Relaxed structures: Fm-3m Pt(111) on Im-3m Na(110)

15 cells of Pt(111) on 8 of Na(110), with [10-1] along [001]; the film is strained by +0.2% and −1.8% in the plane and +1.3% along its normal. The learned potential PET-MAD placed the film on the substrate, for up to three pairs of terminations. DFT then relaxed up to 6 Å on each side of the interface, with the rest of the substrate held and the rest of the film rigid, and the same atoms of each slab alone.

The interface (Na32Pt90), relaxed in r2SCAN+rVV10:
122
Lattice="-4.8305 -6.8314 0 7.2458 -10.2471 0 0 0 36" pbc="T T F"
Na 2.417 -11.956 6.526
Na -2.414 -8.541 6.526
Na 1.209 -8.541 6.526
Na 4.832 -8.541 6.526
Na -3.622 -5.125 6.526
Na 0.001 -5.125 6.526
Na 3.624 -5.125 6.526
Na -1.206 -1.709 6.526
Na 1.209 -13.668 9.481
Na 0.001 -10.253 9.481
Na 3.624 -10.252 9.481
Na -1.207 -6.837 9.481
Na 2.416 -6.837 9.481
Na -2.414 -3.421 9.481
Na 1.209 -3.421 9.481
Na 0.001 -0.005 9.481
Na -2.409 -8.54 12.412
Na 2.408 -11.961 12.451
Na 1.21 -8.539 12.461
Na 4.834 -8.546 12.455
Na -3.616 -5.129 12.456
Na 0.001 -5.128 12.542
Na 3.609 -5.131 12.469
Na -1.208 -1.721 12.477
Na 0.029 -10.257 15.54
Na 7.17 -10.155 15.548
Na 1.182 -13.635 15.556
Na 4.604 -13.561 15.589
Na 3.593 -10.236 15.553
Na -1.333 -6.99 15.585
Na 2.565 -6.978 15.59
Na 1.303 -3.176 15.589
Pt 1.458 -11.205 17.899
Pt 5.782 -9.137 17.901
Pt 0.319 -8.676 17.937
Pt -2.418 -8.464 17.928
Pt -3.525 -5.952 17.946
Pt 2.595 -13.707 17.994
Pt 4.2 -11.446 18
Pt -1.308 -10.971 17.962
Pt 3.044 -8.907 17.986
Pt 4.645 -6.634 17.997
Pt -0.32 -1.423 17.963
Pt 1.911 -6.399 18.138
Pt -0.795 -6.174 18.124
Pt 0.797 -3.926 18.14
Pt -1.907 -3.696 18.146
Pt 1.127 -14.394 20.307
Pt 2.741 -12.111 20.313
Pt 0.016 -11.88 20.301
Pt 7.076 -10.049 20.279
Pt 4.354 -9.827 20.303
Pt 1.612 -9.618 20.291
Pt -1.124 -9.375 20.29
Pt -2.274 -6.88 20.337
Pt 0.971 -2.293 20.345
Pt 3.853 -14.626 20.362
Pt 5.483 -12.318 20.367
Pt 3.234 -7.34 20.365
Pt 0.481 -7.126 20.391
Pt 2.12 -4.814 20.402
Pt -0.637 -4.6 20.441
Pt 2.385 -15.278 22.611
Pt 4.002 -12.997 22.631
Pt 1.272 -12.772 22.608
Pt 5.612 -10.712 22.611
Pt 2.879 -10.497 22.604
Pt 0.145 -10.269 22.596
Pt 4.492 -8.221 22.618
Pt 1.755 -8.005 22.631
Pt -0.993 -7.771 22.622
Pt -3.735 -7.526 22.608
Pt 3.377 -5.714 22.636
Pt -2.123 -5.263 22.646
Pt 2.241 -3.197 22.626
Pt -0.501 -2.968 22.648
Pt 0.633 -5.492 22.662
Pt 2.533 -13.653 24.892
Pt 4.143 -11.376 24.892
Pt 1.406 -11.148 24.892
Pt -1.332 -10.92 24.892
Pt 5.753 -9.099 24.892
Pt 3.016 -8.871 24.892
Pt 0.278 -8.643 24.892
Pt -2.459 -8.416 24.892
Pt 4.626 -6.594 24.892
Pt 1.889 -6.366 24.892
Pt -0.849 -6.138 24.892
Pt -3.586 -5.911 24.892
Pt 0.761 -3.861 24.892
Pt -1.976 -3.634 24.892
Pt -0.366 -1.356 24.892
Pt 3.825 -14.566 27.169
Pt 1.088 -14.338 27.169
Pt 5.436 -12.288 27.169
Pt 2.698 -12.061 27.169
Pt -0.039 -11.833 27.169
Pt 7.046 -10.011 27.169
Pt 4.308 -9.784 27.169
Pt 1.571 -9.556 27.169
Pt -1.166 -9.328 27.169
Pt 3.181 -7.279 27.169
Pt 0.444 -7.051 27.169
Pt -2.293 -6.823 27.169
Pt 2.054 -4.774 27.169
Pt -0.683 -4.546 27.169
Pt 0.927 -2.269 27.169
Pt 2.379 -15.246 29.485
Pt 3.99 -12.969 29.485
Pt 1.252 -12.741 29.485
Pt 5.6 -10.692 29.485
Pt 2.862 -10.464 29.485
Pt 0.125 -10.236 29.485
Pt 4.473 -8.187 29.485
Pt 1.735 -7.959 29.485
Pt -1.002 -7.732 29.485
Pt -3.739 -7.504 29.485
Pt 3.345 -5.682 29.485
Pt 0.608 -5.454 29.485
Pt -2.129 -5.227 29.485
Pt 2.218 -3.177 29.485
Pt -0.519 -2.95 29.485

The strained slab of Fm-3m Pt(111) alone (Pt90), relaxed in r2SCAN+rVV10:
90
Lattice="-4.8305 -6.8314 0 7.2458 -10.2471 0 0 0 25.6" pbc="T T F"
Pt 2.599 -13.723 7.095
Pt 4.209 -11.446 7.095
Pt 1.472 -11.219 7.095
Pt -1.265 -10.991 7.095
Pt 5.819 -9.169 7.095
Pt 3.082 -8.941 7.095
Pt 0.345 -8.714 7.095
Pt -2.393 -8.486 7.095
Pt 4.692 -6.664 7.095
Pt 1.955 -6.437 7.095
Pt -0.782 -6.209 7.095
Pt -3.52 -5.981 7.095
Pt 0.828 -3.932 7.095
Pt -1.909 -3.704 7.095
Pt -0.299 -1.427 7.095
Pt 3.89 -14.649 9.401
Pt 1.152 -14.421 9.401
Pt 5.5 -12.371 9.401
Pt 2.762 -12.144 9.401
Pt 0.025 -11.916 9.401
Pt 7.11 -10.094 9.401
Pt 4.373 -9.867 9.401
Pt 1.635 -9.639 9.401
Pt -1.102 -9.411 9.401
Pt 3.245 -7.362 9.401
Pt 0.508 -7.134 9.401
Pt -2.229 -6.906 9.401
Pt 2.118 -4.857 9.401
Pt -0.619 -4.629 9.401
Pt 0.991 -2.352 9.401
Pt 2.445 -15.319 11.669
Pt 4.055 -13.042 11.669
Pt 1.318 -12.814 11.669
Pt 5.665 -10.764 11.669
Pt 2.928 -10.537 11.669
Pt 0.191 -10.309 11.669
Pt 4.538 -8.259 11.669
Pt 1.801 -8.032 11.669
Pt -0.937 -7.804 11.669
Pt -3.674 -7.576 11.669
Pt 3.411 -5.755 11.669
Pt 0.674 -5.527 11.669
Pt -2.064 -5.299 11.669
Pt 2.284 -3.25 11.669
Pt -0.454 -3.022 11.669
Pt 2.596 -13.706 13.938
Pt 4.207 -11.429 13.938
Pt 1.469 -11.201 13.938
Pt -1.268 -10.973 13.938
Pt 5.817 -9.152 13.938
Pt 3.079 -8.924 13.938
Pt 0.342 -8.696 13.938
Pt -2.395 -8.468 13.938
Pt 4.69 -6.647 13.938
Pt 1.952 -6.419 13.938
Pt -0.785 -6.191 13.938
Pt -3.522 -5.964 13.938
Pt 0.825 -3.914 13.938
Pt -1.912 -3.686 13.938
Pt -0.302 -1.409 13.938
Pt 3.889 -14.618 16.215
Pt 1.152 -14.391 16.215
Pt 5.499 -12.341 16.215
Pt 2.762 -12.114 16.215
Pt 0.025 -11.886 16.215
Pt 7.109 -10.064 16.215
Pt 4.372 -9.836 16.215
Pt 1.635 -9.609 16.215
Pt -1.102 -9.381 16.215
Pt 3.245 -7.332 16.215
Pt 0.508 -7.104 16.215
Pt -2.23 -6.876 16.215
Pt 2.118 -4.827 16.215
Pt -0.619 -4.599 16.215
Pt 0.991 -2.322 16.215
Pt 2.443 -15.299 18.531
Pt 4.053 -13.022 18.531
Pt 1.316 -12.794 18.531
Pt 5.664 -10.745 18.531
Pt 2.926 -10.517 18.531
Pt 0.189 -10.289 18.531
Pt 4.536 -8.24 18.531
Pt 1.799 -8.012 18.531
Pt -0.938 -7.784 18.531
Pt -3.675 -7.557 18.531
Pt 3.409 -5.735 18.531
Pt 0.672 -5.507 18.531
Pt -2.065 -5.28 18.531
Pt 2.282 -3.23 18.531
Pt -0.455 -3.002 18.531
